Relaxed structures from a DFT study of Ru(EtCp)(dmpd) adsorbed on Ru(10-15) precovered with 11.8 H per nm²

They can include metastable forms and reference structures, such as a clean host or a free molecule. Learned potentials proposed many of the starting structures, and made any amorphous part.

A slab (C14H40Ru101), relaxed in rev-vdW-DF2 with the first 50 atoms held:
155
Lattice="14.2115 0 0 -6.4626 11.9131 0 0 0 30" pbc="T T F"
Ru 7.378 0.919 6
Ru 6.086 3.301 6
Ru 4.793 5.684 6
Ru 3.501 8.067 6
Ru 2.208 10.449 6
Ru 0.273 0.148 6.134
Ru -1.02 2.53 6.134
Ru -2.312 4.913 6.134
Ru -3.605 7.296 6.134
Ru -4.897 9.678 6.134
Ru 4.793 1.058 6.803
Ru 3.501 3.441 6.803
Ru 2.208 5.824 6.803
Ru 0.916 8.206 6.803
Ru -0.377 10.589 6.803
Ru 11.899 0.287 6.937
Ru 10.607 2.67 6.937
Ru 9.314 5.053 6.937
Ru 8.022 7.435 6.937
Ru 6.729 9.818 6.937
Ru 2.208 1.198 7.607
Ru 0.916 3.581 7.607
Ru -0.377 5.963 7.607
Ru -1.669 8.346 7.607
Ru -2.962 10.729 7.607
Ru 9.314 0.427 7.741
Ru 8.022 2.81 7.741
Ru 6.729 5.192 7.741
Ru 5.437 7.575 7.741
Ru 4.144 9.957 7.741
Ru -0.377 1.338 8.411
Ru -1.669 3.72 8.411
Ru -2.962 6.103 8.411
Ru -4.254 8.485 8.411
Ru -5.547 10.868 8.411
Ru 6.729 0.567 8.544
Ru 5.437 2.949 8.544
Ru 4.144 5.332 8.544
Ru 2.852 7.714 8.544
Ru 1.559 10.097 8.544
Ru 11.25 1.477 9.214
Ru 9.957 3.86 9.214
Ru 8.665 6.242 9.214
Ru 7.372 8.625 9.214
Ru 6.08 11.008 9.214
Ru 4.144 0.706 9.348
Ru 2.852 3.089 9.348
Ru 1.559 5.471 9.348
Ru 0.267 7.854 9.348
Ru -1.026 10.237 9.348
Ru 8.666 1.613 10.003
Ru 7.372 4 10.01
Ru 6.084 6.382 10.011
Ru 4.79 8.771 10.004
Ru 3.495 11.15 9.998
Ru 1.552 0.846 10.124
Ru 0.268 3.216 10.13
Ru -1.025 5.603 10.13
Ru -2.321 7.989 10.127
Ru -3.623 10.381 10.132
Ru 6.068 1.747 10.767
Ru 4.78 4.136 10.786
Ru 3.492 6.525 10.79
Ru 2.199 8.903 10.785
Ru 0.904 11.282 10.773
Ru 13.166 0.973 10.945
Ru 11.871 3.361 10.918
Ru 7.992 10.513 10.949
Ru 10.591 5.739 10.957
Ru 9.295 8.13 10.96
Ru 3.463 1.894 11.621
Ru 2.188 4.236 11.625
Ru 0.887 6.66 11.616
Ru -0.392 9.041 11.611
Ru -1.695 11.418 11.601
Ru 10.566 1.112 11.706
Ru 9.271 3.472 11.7
Ru 7.978 5.864 11.738
Ru 6.673 8.257 11.709
Ru 5.396 10.647 11.721
Ru 0.816 2.006 12.393
Ru -0.422 4.367 12.371
Ru -1.681 6.778 12.396
Ru -2.986 9.194 12.397
Ru 2.787 10.805 12.445
Ru -4.32 11.549 12.387
Ru 7.999 1.222 12.471
Ru 6.683 3.628 12.483
Ru 5.388 5.996 12.489
Ru 4.102 8.398 12.456
H 3.789 0.663 13.049
H 1.27 5.204 12.963
H -0.069 7.669 13.015
H -1.395 10.061 13.008
Ru 12.527 2.216 13.12
Ru 8.695 9.31 13.148
Ru 11.258 4.562 13.155
H 6.98 5.314 13.235
Ru 10.037 6.986 13.196
Ru 7.344 11.716 13.242
Ru 5.495 1.427 13.329
Ru 4.194 3.816 13.28
Ru 2.913 6.204 13.259
Ru 1.626 8.6 13.28
Ru 0.32 10.968 13.301
H 9.663 3.772 13.389
H 8.547 6.184 13.441
H 7.133 8.461 13.399
H -1.403 5.383 13.669
H -2.64 7.817 13.697
H -3.992 10.202 13.675
H 7.066 2.223 13.807
H 0.953 0.729 14.019
H 3.074 7.833 14.136
H 4.311 5.443 14.17
H 2.683 2.841 14.341
H 10.364 5.626 14.328
H 9.103 7.959 14.333
H 5.578 9.645 14.295
C 5.645 10.735 14.384
H 4.675 11.236 14.369
H 6.024 0.16 14.505
H 10.58 1.067 14.46
H 4.908 2.643 14.476
H 1.203 9.921 14.456
C 11.254 1.89 14.762
H 10.615 2.771 14.944
H 0.888 4.815 14.998
Ru 0.08 1.953 15.134
C 2.047 2.888 15.233
C 6.629 11.197 15.318
H 3.318 0.394 15.402
H 7.686 9.282 15.372
C 1.076 3.896 15.546
C 12.142 1.657 15.91
C 7.518 10.176 15.996
C 12.962 0.508 16.105
C 2.037 1.871 16.256
H -5.716 10.598 16.27
C 2.988 0.726 16.399
C 0.42 3.484 16.738
H 4.746 1.961 16.787
H 11.619 3.51 16.928
H 7.023 9.825 16.922
H -3.99 11.786 16.868
H 13.315 0.376 17.134
C 11.749 2.439 17.148
C 4.211 1.116 17.243
C 1.011 2.252 17.17
H -0.372 4.031 17.239
H 4.912 0.272 17.31
H 10.769 2.062 17.488
H 12.457 2.323 17.98
H 0.727 1.686 18.055
H 3.913 1.406 18.262

A slab (C14H40Ru101), relaxed in rev-vdW-DF2 with the first 50 atoms held:
155
Lattice="14.2115 0 0 -6.4626 11.9131 0 0 0 30" pbc="T T F"
Ru 7.378 0.919 6
Ru 6.086 3.301 6
Ru 4.793 5.684 6
Ru 3.501 8.067 6
Ru 2.208 10.449 6
Ru 0.273 0.148 6.134
Ru -1.02 2.53 6.134
Ru -2.312 4.913 6.134
Ru -3.605 7.296 6.134
Ru -4.897 9.678 6.134
Ru 4.793 1.058 6.803
Ru 3.501 3.441 6.803
Ru 2.208 5.824 6.803
Ru 0.916 8.206 6.803
Ru -0.377 10.589 6.803
Ru 11.899 0.287 6.937
Ru 10.607 2.67 6.937
Ru 9.314 5.053 6.937
Ru 8.022 7.435 6.937
Ru 6.729 9.818 6.937
Ru 2.208 1.198 7.607
Ru 0.916 3.581 7.607
Ru -0.377 5.963 7.607
Ru -1.669 8.346 7.607
Ru -2.962 10.729 7.607
Ru 9.314 0.427 7.741
Ru 8.022 2.81 7.741
Ru 6.729 5.192 7.741
Ru 5.437 7.575 7.741
Ru 4.144 9.957 7.741
Ru -0.377 1.338 8.411
Ru -1.669 3.72 8.411
Ru -2.962 6.103 8.411
Ru -4.254 8.485 8.411
Ru -5.547 10.868 8.411
Ru 6.729 0.567 8.544
Ru 5.437 2.949 8.544
Ru 4.144 5.332 8.544
Ru 2.852 7.714 8.544
Ru 1.559 10.097 8.544
Ru 11.25 1.477 9.214
Ru 9.957 3.86 9.214
Ru 8.665 6.242 9.214
Ru 7.372 8.625 9.214
Ru 6.08 11.008 9.214
Ru 4.144 0.706 9.348
Ru 2.852 3.089 9.348
Ru 1.559 5.471 9.348
Ru 0.267 7.854 9.348
Ru -1.026 10.237 9.348
Ru 8.666 1.619 10.005
Ru 7.368 4.001 10.008
Ru 6.082 6.382 10.021
Ru 4.798 8.765 10.012
Ru 3.491 11.151 10.011
Ru 1.557 0.856 10.119
Ru 0.257 3.237 10.118
Ru -1.026 5.605 10.135
Ru -2.315 7.988 10.108
Ru -3.614 10.37 10.102
Ru 6.06 1.747 10.801
Ru 4.768 4.137 10.798
Ru 3.489 6.523 10.795
Ru 2.202 8.905 10.794
Ru 0.898 11.278 10.796
Ru 13.181 0.987 10.919
Ru 11.896 3.35 10.936
Ru 10.584 5.741 10.943
Ru 9.297 8.117 10.959
Ru 8.005 10.514 10.962
Ru 3.444 1.879 11.609
Ru 2.171 4.243 11.624
Ru 0.875 6.669 11.616
Ru -0.381 9.043 11.611
Ru -1.72 11.406 11.607
Ru 10.59 1.125 11.714
Ru 9.29 3.482 11.698
Ru 6.72 8.261 11.728
Ru 5.412 10.646 11.722
Ru 8.012 5.877 11.755
Ru 0.867 2.018 12.339
Ru -3.017 9.193 12.347
Ru -0.447 4.463 12.421
Ru -1.721 6.736 12.414
Ru -4.296 11.533 12.354
Ru 8.002 1.249 12.514
Ru 6.686 3.631 12.522
Ru 5.405 6.026 12.527
Ru 4.131 8.403 12.521
Ru 2.825 10.785 12.521
H 12.001 0.409 12.868
H 1.223 5.188 13.032
H -1.398 8.517 13.008
Ru 11.264 4.562 13.107
Ru 7.395 11.698 13.143
H 9.607 0.617 13.234
Ru 12.648 2.21 13.22
H 8.271 2.955 13.197
H 6.973 5.335 13.237
Ru 10.051 6.982 13.184
Ru 1.61 8.589 13.247
Ru 8.705 9.319 13.152
H 4.466 10.108 13.241
Ru 5.458 1.417 13.311
Ru 4.161 3.81 13.279
Ru 2.869 6.184 13.255
H 5.771 7.748 13.252
Ru 0.306 10.954 13.278
H 8.676 5.948 13.44
H 3.686 1.985 13.463
H -1.485 11.532 13.462
H 1.242 0.638 13.627
H -3.903 10.188 13.668
H 6.963 0.725 14.105
H 5.696 3.06 14.103
H 4.312 5.425 14.134
H 3.059 7.813 14.109
H 1.753 10.221 14.131
H 7.482 10.197 14.163
H 8.988 7.924 14.295
H 10.173 2.601 14.604
H 0.067 8.149 14.587
C 10.21 3.693 14.726
H 9.187 4.088 14.769
Ru -1.814 5.844 15.039
H -2.484 8.767 15.122
C 12.569 1.395 15.21
H 0.895 3.655 15.157
H 0.958 1.882 15.307
C -1.062 2.703 15.328
H 13.223 0.526 15.405
C -0.541 7.655 15.352
H 11.523 1.208 15.475
H 1.738 5.946 15.462
C 0.423 2.784 15.633
C -1.894 8.012 15.635
C 11.026 4.176 15.848
C -1.823 3.805 15.987
C -0.094 6.668 16.289
C 1.302 6.166 16.461
H 2.237 8.132 16.618
H 0.565 2.877 16.727
C -2.322 7.219 16.738
H 9.463 5.345 16.801
H -1.416 3.956 16.994
H 1.293 5.213 17.012
C 10.222 4.592 17.063
C -1.211 6.421 17.147
C 2.192 7.188 17.18
H -3.305 7.252 17.196
H 3.218 6.802 17.274
H 9.68 3.701 17.428
H 10.834 4.969 17.892
H -1.205 5.725 17.982
H 1.808 7.406 18.188

A slab (C14H40Ru101), relaxed in rev-vdW-DF2 with the first 50 atoms held:
155
Lattice="14.2115 0 0 -6.4626 11.9131 0 0 0 30" pbc="T T F"
Ru 7.378 0.919 6
Ru 6.086 3.301 6
Ru 4.793 5.684 6
Ru 3.501 8.067 6
Ru 2.208 10.449 6
Ru 0.273 0.148 6.134
Ru -1.02 2.53 6.134
Ru -2.312 4.913 6.134
Ru -3.605 7.296 6.134
Ru -4.897 9.678 6.134
Ru 4.793 1.058 6.803
Ru 3.501 3.441 6.803
Ru 2.208 5.824 6.803
Ru 0.916 8.206 6.803
Ru -0.377 10.589 6.803
Ru 11.899 0.287 6.937
Ru 10.607 2.67 6.937
Ru 9.314 5.053 6.937
Ru 8.022 7.435 6.937
Ru 6.729 9.818 6.937
Ru 2.208 1.198 7.607
Ru 0.916 3.581 7.607
Ru -0.377 5.963 7.607
Ru -1.669 8.346 7.607
Ru -2.962 10.729 7.607
Ru 9.314 0.427 7.741
Ru 8.022 2.81 7.741
Ru 6.729 5.192 7.741
Ru 5.437 7.575 7.741
Ru 4.144 9.957 7.741
Ru -0.377 1.338 8.411
Ru -1.669 3.72 8.411
Ru -2.962 6.103 8.411
Ru -4.254 8.485 8.411
Ru -5.547 10.868 8.411
Ru 6.729 0.567 8.544
Ru 5.437 2.949 8.544
Ru 4.144 5.332 8.544
Ru 2.852 7.714 8.544
Ru 1.559 10.097 8.544
Ru 11.25 1.477 9.214
Ru 9.957 3.86 9.214
Ru 8.665 6.242 9.214
Ru 7.372 8.625 9.214
Ru 6.08 11.008 9.214
Ru 4.144 0.706 9.348
Ru 2.852 3.089 9.348
Ru 1.559 5.471 9.348
Ru 0.267 7.854 9.348
Ru -1.026 10.237 9.348
Ru 8.666 1.619 10.007
Ru 7.37 4.001 10.015
Ru 6.082 6.377 10.027
Ru 4.791 8.766 10.017
Ru 3.496 11.148 10.018
Ru 1.557 0.853 10.13
Ru 0.254 3.239 10.121
Ru -1.024 5.61 10.133
Ru -2.316 7.99 10.112
Ru -3.614 10.372 10.111
Ru 6.064 1.749 10.761
Ru 4.777 4.13 10.774
Ru 3.479 6.518 10.768
Ru 2.189 8.9 10.765
Ru 0.898 11.287 10.769
Ru 13.175 0.98 10.905
Ru 11.895 3.345 10.919
Ru 10.583 5.743 10.928
Ru 9.288 8.121 10.955
Ru 8.001 10.505 10.965
Ru 3.482 1.894 11.608
Ru 2.178 4.263 11.62
Ru 0.891 6.675 11.624
Ru -0.367 9.056 11.623
Ru -1.675 11.418 11.611
Ru 10.574 1.121 11.716
Ru 9.275 3.472 11.711
Ru 6.696 8.248 11.74
Ru 5.407 10.643 11.738
Ru 8.009 5.859 11.765
Ru -2.983 9.181 12.348
Ru 0.848 2.022 12.373
Ru -0.46 4.456 12.412
Ru -1.716 6.75 12.41
Ru -4.257 11.556 12.391
Ru 7.964 1.241 12.468
Ru 6.668 3.602 12.48
Ru 5.363 5.99 12.509
Ru 4.088 8.39 12.496
Ru 2.788 10.768 12.501
H 12.015 0.371 12.878
H 3.818 0.447 13.017
H 2.455 2.934 12.987
H 1.147 5.329 13.01
H -1.359 8.515 13.036
Ru 11.243 4.561 13.078
Ru 7.412 11.72 13.132
H 9.557 0.599 13.227
Ru 12.619 2.212 13.208
H 6.932 5.3 13.237
Ru 10.076 6.98 13.175
H 5.636 7.686 13.24
Ru 8.747 9.335 13.2
H 4.436 10.083 13.245
Ru 5.487 1.421 13.303
Ru 4.182 3.811 13.312
Ru 2.879 6.197 13.299
Ru 1.612 8.589 13.283
Ru 0.308 10.964 13.288
H 7.298 8.443 13.44
H 8.647 6.013 13.453
H 1.243 0.666 13.649
H -3.942 10.195 13.701
H 9.143 8.001 14.348
H 7.674 10.301 14.258
H 10.138 2.446 14.447
H 2.499 7.53 14.449
H 1.196 9.914 14.45
H 6.212 0.288 14.491
H 4.966 2.683 14.484
C 10.06 3.538 14.525
H 8.998 3.824 14.498
H 3.603 5.039 14.495
H 0.009 8.078 14.82
Ru -2.025 5.884 15.052
H -2.575 8.836 15.057
C 12.494 1.419 15.214
H 0.671 3.838 15.236
H 0.842 2.07 15.346
C -1.224 2.76 15.332
H 13.191 0.595 15.436
H 11.451 1.171 15.436
C -0.721 7.645 15.504
C -2.08 8.055 15.628
C 0.243 2.928 15.678
C 10.764 4.127 15.679
C 12.13 3.824 15.943
H 1.465 5.854 15.915
H 9.097 5.297 16.423
C -0.427 6.656 16.497
C -2.674 7.275 16.666
H 0.35 3.004 16.778
C 9.837 4.572 16.792
C 0.931 6.136 16.838
H -1.775 3.974 16.985
H -3.706 7.345 16.999
H 1.891 8.093 16.964
H 9.277 3.685 17.14
C -1.648 6.444 17.209
H 0.841 5.226 17.45
C 1.756 7.195 17.585
H 10.358 4.998 17.658
H 2.753 6.799 17.827
H -1.768 5.75 18.038
H 1.264 7.496 18.521

A slab (C14H40Ru101), relaxed in rev-vdW-DF2 with the first 50 atoms held:
155
Lattice="14.2115 0 0 -6.4626 11.9131 0 0 0 30" pbc="T T F"
Ru 7.378 0.919 6
Ru 6.086 3.301 6
Ru 4.793 5.684 6
Ru 3.501 8.067 6
Ru 2.208 10.449 6
Ru 0.273 0.148 6.134
Ru -1.02 2.53 6.134
Ru -2.312 4.913 6.134
Ru -3.605 7.296 6.134
Ru -4.897 9.678 6.134
Ru 4.793 1.058 6.803
Ru 3.501 3.441 6.803
Ru 2.208 5.824 6.803
Ru 0.916 8.206 6.803
Ru -0.377 10.589 6.803
Ru 11.899 0.287 6.937
Ru 10.607 2.67 6.937
Ru 9.314 5.053 6.937
Ru 8.022 7.435 6.937
Ru 6.729 9.818 6.937
Ru 2.208 1.198 7.607
Ru 0.916 3.581 7.607
Ru -0.377 5.963 7.607
Ru -1.669 8.346 7.607
Ru -2.962 10.729 7.607
Ru 9.314 0.427 7.741
Ru 8.022 2.81 7.741
Ru 6.729 5.192 7.741
Ru 5.437 7.575 7.741
Ru 4.144 9.957 7.741
Ru -0.377 1.338 8.411
Ru -1.669 3.72 8.411
Ru -2.962 6.103 8.411
Ru -4.254 8.485 8.411
Ru -5.547 10.868 8.411
Ru 6.729 0.567 8.544
Ru 5.437 2.949 8.544
Ru 4.144 5.332 8.544
Ru 2.852 7.714 8.544
Ru 1.559 10.097 8.544
Ru 11.25 1.477 9.214
Ru 9.957 3.86 9.214
Ru 8.665 6.242 9.214
Ru 7.372 8.625 9.214
Ru 6.08 11.008 9.214
Ru 4.144 0.706 9.348
Ru 2.852 3.089 9.348
Ru 1.559 5.471 9.348
Ru 0.267 7.854 9.348
Ru -1.026 10.237 9.348
Ru 8.665 1.614 10.002
Ru 7.372 4.001 10.009
Ru 6.085 6.383 10.011
Ru 4.79 8.771 10.004
Ru 3.498 11.151 9.997
Ru 1.552 0.846 10.124
Ru 0.268 3.216 10.13
Ru -1.026 5.603 10.13
Ru -2.321 7.989 10.128
Ru -3.623 10.38 10.132
Ru 6.068 1.746 10.765
Ru 4.779 4.137 10.785
Ru 3.492 6.525 10.79
Ru 2.201 8.905 10.797
Ru 0.907 11.285 10.782
Ru 13.167 0.974 10.945
Ru 11.871 3.361 10.918
Ru 7.992 10.513 10.949
Ru 10.592 5.739 10.958
Ru 9.296 8.131 10.96
Ru 3.462 1.894 11.62
Ru 2.187 4.234 11.623
Ru 0.886 6.659 11.616
Ru -0.395 9.038 11.612
Ru -1.7 11.418 11.601
Ru 10.565 1.114 11.706
Ru 9.271 3.473 11.7
Ru 7.978 5.864 11.737
Ru 6.675 8.257 11.709
Ru 5.396 10.646 11.722
Ru 0.816 2.006 12.393
Ru -0.422 4.366 12.37
Ru -1.683 6.779 12.396
Ru -2.987 9.191 12.396
Ru -4.319 11.548 12.386
Ru 7.997 1.237 12.468
Ru 6.683 3.629 12.482
Ru 5.388 5.996 12.488
Ru 4.113 8.39 12.455
Ru 2.791 10.81 12.457
H 1.269 5.205 12.962
H -0.051 7.659 13.023
H -1.396 10.079 13.013
H 3.787 0.664 13.051
Ru 12.527 2.215 13.12
Ru 8.694 9.309 13.148
Ru 11.258 4.562 13.155
H 6.977 5.313 13.237
Ru 10.036 6.985 13.196
Ru 7.343 11.715 13.243
Ru 5.492 1.431 13.328
Ru 4.195 3.816 13.28
Ru 2.913 6.198 13.258
Ru 1.628 8.598 13.27
Ru 0.314 10.969 13.281
H 9.664 3.772 13.389
H 8.546 6.184 13.443
H 7.136 8.457 13.399
H -1.404 5.381 13.669
H -2.64 7.818 13.697
H -3.995 10.202 13.675
H 7.062 2.234 13.809
H 0.957 0.728 14.013
H 3.066 7.818 14.131
H 1.771 10.237 14.147
H 4.324 5.449 14.162
H 2.687 2.829 14.338
H 10.363 5.625 14.328
H 9.101 7.959 14.333
H 5.571 9.645 14.292
C 5.643 10.736 14.379
H 4.675 11.241 14.367
H 6.02 0.173 14.493
H 10.577 1.073 14.466
H 4.91 2.648 14.48
C 11.257 1.894 14.766
H 10.624 2.779 14.95
H 0.899 4.81 14.997
Ru 0.083 1.951 15.134
C 2.053 2.88 15.232
C 6.628 11.194 15.315
H 3.313 0.377 15.398
H 7.663 9.268 15.378
C 1.085 3.89 15.546
C 12.147 1.656 15.912
C 7.511 10.167 15.996
C 12.964 0.505 16.103
C 2.04 1.861 16.254
H -5.716 10.579 16.259
C 2.984 0.711 16.395
C 0.428 3.478 16.738
H 4.753 1.931 16.783
H 11.628 3.506 16.936
H 7.019 9.831 16.929
H -4 11.773 16.864
H 13.32 0.371 17.131
C 4.21 1.092 17.24
C 1.017 2.245 17.169
C 11.757 2.435 17.153
H -0.362 4.027 17.239
H 4.902 0.241 17.313
H 10.777 2.058 17.494
H 12.466 2.316 17.983
H 0.73 1.679 18.054
H 3.912 1.387 18.258

A slab (C14H40Ru101), relaxed in rev-vdW-DF2 with the first 50 atoms held:
155
Lattice="14.2115 0 0 -6.4626 11.9131 0 0 0 30" pbc="T T F"
Ru 7.378 0.919 6
Ru 6.086 3.301 6
Ru 4.793 5.684 6
Ru 3.501 8.067 6
Ru 2.208 10.449 6
Ru 0.273 0.148 6.134
Ru -1.02 2.53 6.134
Ru -2.312 4.913 6.134
Ru -3.605 7.296 6.134
Ru -4.897 9.678 6.134
Ru 4.793 1.058 6.803
Ru 3.501 3.441 6.803
Ru 2.208 5.824 6.803
Ru 0.916 8.206 6.803
Ru -0.377 10.589 6.803
Ru 11.899 0.287 6.937
Ru 10.607 2.67 6.937
Ru 9.314 5.053 6.937
Ru 8.022 7.435 6.937
Ru 6.729 9.818 6.937
Ru 2.208 1.198 7.607
Ru 0.916 3.581 7.607
Ru -0.377 5.963 7.607
Ru -1.669 8.346 7.607
Ru -2.962 10.729 7.607
Ru 9.314 0.427 7.741
Ru 8.022 2.81 7.741
Ru 6.729 5.192 7.741
Ru 5.437 7.575 7.741
Ru 4.144 9.957 7.741
Ru -0.377 1.338 8.411
Ru -1.669 3.72 8.411
Ru -2.962 6.103 8.411
Ru -4.254 8.485 8.411
Ru -5.547 10.868 8.411
Ru 6.729 0.567 8.544
Ru 5.437 2.949 8.544
Ru 4.144 5.332 8.544
Ru 2.852 7.714 8.544
Ru 1.559 10.097 8.544
Ru 11.25 1.477 9.214
Ru 9.957 3.86 9.214
Ru 8.665 6.242 9.214
Ru 7.372 8.625 9.214
Ru 6.08 11.008 9.214
Ru 4.144 0.706 9.348
Ru 2.852 3.089 9.348
Ru 1.559 5.471 9.348
Ru 0.267 7.854 9.348
Ru -1.026 10.237 9.348
Ru 8.666 1.618 10.017
Ru 7.37 4.001 10.02
Ru 6.08 6.38 10.021
Ru 4.789 8.766 10.018
Ru 3.495 11.149 10.021
Ru 1.564 0.846 10.12
Ru 0.271 3.23 10.12
Ru -1.023 5.616 10.117
Ru -2.318 7.992 10.111
Ru -3.604 10.374 10.117
Ru 6.066 1.75 10.763
Ru 4.772 4.132 10.767
Ru 3.481 6.515 10.767
Ru 2.188 8.898 10.768
Ru 0.895 11.279 10.768
Ru 11.879 3.36 10.947
Ru 10.58 5.738 10.939
Ru 9.285 8.125 10.939
Ru 8 10.51 10.949
Ru 13.171 0.979 10.951
Ru 3.486 1.894 11.62
Ru 2.195 4.275 11.62
Ru 0.907 6.655 11.621
Ru -0.379 9.05 11.637
Ru -1.683 11.428 11.621
Ru 10.584 1.119 11.729
Ru 9.284 3.498 11.732
Ru 8.002 5.882 11.725
Ru 6.704 8.258 11.73
Ru 5.416 10.646 11.733
Ru 0.889 2.026 12.377
Ru -0.397 4.412 12.377
Ru -1.727 6.771 12.375
Ru -3.022 9.159 12.375
Ru -4.274 11.558 12.376
Ru 7.956 1.237 12.507
Ru 6.665 3.619 12.512
Ru 5.375 5.995 12.511
Ru 4.084 8.385 12.509
Ru 2.795 10.765 12.508
Ru 12.57 2.194 13.148
Ru 11.271 4.592 13.142
Ru 9.985 6.96 13.148
H -1.379 8.501 13.095
Ru 8.7 9.329 13.146
H 9.584 0.599 13.223
H 8.288 2.955 13.248
H 6.998 5.339 13.244
H 5.715 7.716 13.235
H 4.431 10.108 13.238
Ru 7.401 11.724 13.15
Ru 5.439 1.411 13.285
Ru 4.149 3.79 13.286
Ru 2.857 6.177 13.286
Ru 1.592 8.553 13.292
Ru 0.282 10.96 13.297
H 1.28 0.681 13.644
H -0.024 3.082 13.645
H -1.345 5.46 13.671
H -3.91 10.187 13.671
H 11.351 3.074 14.147
H 12.671 0.703 14.179
H 10.109 5.485 14.199
H 8.814 7.863 14.201
H 7.491 10.231 14.166
H 5.942 0.166 14.475
H 4.733 2.562 14.475
H 3.436 4.948 14.469
H 2.191 7.343 14.49
H 0.895 9.723 14.466
H 10.792 0.025 15.193
H 5.31 8.812 15.348
H 8.151 0.506 15.586
H 9.252 3.302 15.751
C 3.717 11.535 15.997
C 2.323 11.786 16.203
H 11.432 2.62 16.418
H 6.605 8.263 16.434
C 5.595 8.7 16.406
H 6.293 10.74 16.659
C 8.948 3.566 16.775
H 7.877 3.345 16.892
H 9.089 4.656 16.876
H 4.893 7.988 16.866
C 4.2 10.681 17.045
C 5.56 10.059 17.121
C 1.923 11.096 17.389
C 11.133 2.447 17.456
C 9.8 2.841 17.789
H 0.921 11.082 17.81
Ru 9.959 0.67 17.926
C 3.074 10.425 17.912
H 11.954 2.536 18.165
H 5.854 9.938 18.176
H 3.101 9.802 18.804
C 9.175 2.414 19.007
H 8.116 2.675 19.111
H 11.863 1.529 19.71
C 10.985 0.895 19.829
C 9.666 1.441 19.937
H 11.175 0.002 20.433
H 7.65 0.951 20.595
C 8.691 0.876 20.94
H 2.453 11.733 21.148
H 8.774 1.421 21.895

A slab (C14H40Ru101), relaxed in rev-vdW-DF2 with the first 50 atoms held:
155
Lattice="14.2115 0 0 -6.4626 11.9131 0 0 0 30" pbc="T T F"
Ru 7.378 0.919 6
Ru 6.086 3.301 6
Ru 4.793 5.684 6
Ru 3.501 8.067 6
Ru 2.208 10.449 6
Ru 0.273 0.148 6.134
Ru -1.02 2.53 6.134
Ru -2.312 4.913 6.134
Ru -3.605 7.296 6.134
Ru -4.897 9.678 6.134
Ru 4.793 1.058 6.803
Ru 3.501 3.441 6.803
Ru 2.208 5.824 6.803
Ru 0.916 8.206 6.803
Ru -0.377 10.589 6.803
Ru 11.899 0.287 6.937
Ru 10.607 2.67 6.937
Ru 9.314 5.053 6.937
Ru 8.022 7.435 6.937
Ru 6.729 9.818 6.937
Ru 2.208 1.198 7.607
Ru 0.916 3.581 7.607
Ru -0.377 5.963 7.607
Ru -1.669 8.346 7.607
Ru -2.962 10.729 7.607
Ru 9.314 0.427 7.741
Ru 8.022 2.81 7.741
Ru 6.729 5.192 7.741
Ru 5.437 7.575 7.741
Ru 4.144 9.957 7.741
Ru -0.377 1.338 8.411
Ru -1.669 3.72 8.411
Ru -2.962 6.103 8.411
Ru -4.254 8.485 8.411
Ru -5.547 10.868 8.411
Ru 6.729 0.567 8.544
Ru 5.437 2.949 8.544
Ru 4.144 5.332 8.544
Ru 2.852 7.714 8.544
Ru 1.559 10.097 8.544
Ru 11.25 1.477 9.214
Ru 9.957 3.86 9.214
Ru 8.665 6.242 9.214
Ru 7.372 8.625 9.214
Ru 6.08 11.008 9.214
Ru 4.144 0.706 9.348
Ru 2.852 3.089 9.348
Ru 1.559 5.471 9.348
Ru 0.267 7.854 9.348
Ru -1.026 10.237 9.348
Ru 8.664 1.616 10.004
Ru 7.371 4.005 10.017
Ru 6.083 6.382 10.014
Ru 4.785 8.764 10.001
Ru 3.495 11.148 10.001
Ru 1.557 0.845 10.126
Ru 0.267 3.22 10.122
Ru -1.011 5.61 10.116
Ru -2.321 8.004 10.113
Ru -3.613 10.382 10.126
Ru 6.065 1.755 10.8
Ru 4.769 4.129 10.808
Ru 3.49 6.518 10.777
Ru 2.194 8.903 10.764
Ru 0.897 11.285 10.773
Ru 9.293 8.112 10.914
Ru 13.176 0.968 10.981
Ru 11.888 3.357 10.957
Ru 10.598 5.735 10.961
Ru 7.992 10.514 10.966
Ru 3.446 1.866 11.615
Ru 2.15 4.264 11.626
Ru 0.906 6.67 11.612
Ru -0.381 9.04 11.637
Ru -1.715 11.408 11.61
Ru 10.596 1.115 11.695
Ru 9.3 3.487 11.735
Ru 8.005 5.888 11.717
Ru 6.71 8.273 11.716
Ru 5.443 10.658 11.703
Ru 0.868 2.017 12.338
Ru -0.398 4.413 12.337
Ru -1.68 6.822 12.347
Ru -3.049 9.152 12.356
Ru -4.318 11.5 12.377
Ru 8.001 1.223 12.525
Ru 6.707 3.666 12.521
Ru 5.4 6.037 12.531
Ru 4.09 8.396 12.494
Ru 2.82 10.773 12.485
Ru 10.007 6.965 13.133
H -1.383 8.521 13.096
Ru 8.679 9.272 13.144
H 9.607 0.584 13.221
Ru 12.589 2.24 13.172
H 8.275 2.945 13.204
Ru 11.322 4.652 13.151
H 7.054 5.371 13.246
H 5.732 7.756 13.236
H 4.41 10.133 13.176
Ru 5.477 1.44 13.303
Ru 4.156 3.814 13.314
Ru 2.848 6.219 13.276
Ru 1.596 8.566 13.293
Ru 0.337 10.935 13.273
Ru 7.411 11.682 13.256
H 9.949 3.615 13.397
H -1.474 11.591 13.401
H 3.68 2.01 13.461
H 2.386 4.333 13.493
H -1.372 5.498 13.677
H 8.655 7.702 14.048
H 1.421 0.413 14.053
H 6.987 0.732 14.101
H 5.696 3.102 14.091
H 4.407 5.458 14.093
H 10.287 5.586 14.287
H 2.199 7.392 14.503
H 1.059 9.794 14.489
H 11.182 0.148 14.62
H -1.742 10.076 14.793
C 12.182 0.511 14.873
H 8.641 9.52 14.919
H 5.075 9.821 14.926
Ru -4.661 10.957 15.103
H 0.14 2.317 15.229
C -0.871 2.73 15.204
C 12.177 1.917 15.259
H 10.008 2.025 15.334
C 6.593 11.359 15.31
H 4.227 0.762 15.407
H -3.563 7.717 15.402
H 6.629 9.184 15.503
C -2.468 10.435 15.52
H -0.948 3.763 15.553
C 5.924 10.025 15.586
C 10.89 2.45 15.837
H 10.837 3.548 15.771
H -1.124 7.853 15.949
C -2.719 11.805 15.853
C 7.758 11.616 16.155
H 0.153 0.756 16.414
C -3.247 8.109 16.393
C -3.269 9.601 16.361
H 5.544 10.048 16.624
H -1.888 6.448 16.718
C -1.857 7.547 16.71
H 10.834 2.169 16.905
C -3.682 11.835 16.898
H -3.995 7.744 17.115
H 7.724 11.002 17.062
C -4.031 10.472 17.196
H 2.399 0.811 17.393
H -1.496 7.892 17.691
H -4.737 10.139 17.953
